Relaxed crystal structures

Mn3Pd5 (P4/mmm), relaxed in r2SCAN:
{"group": "P4/mmm", "cell": {"a": 5.641, "c": 3.724}, "sites": [["Mn", "1c", 0.5, 0.5, 0], ["Mn", "2f", 0, 0.5, 0], ["Pd", "1a", 0, 0, 0], ["Pd", "4k", 0.253, 0.253, 0.5]]}
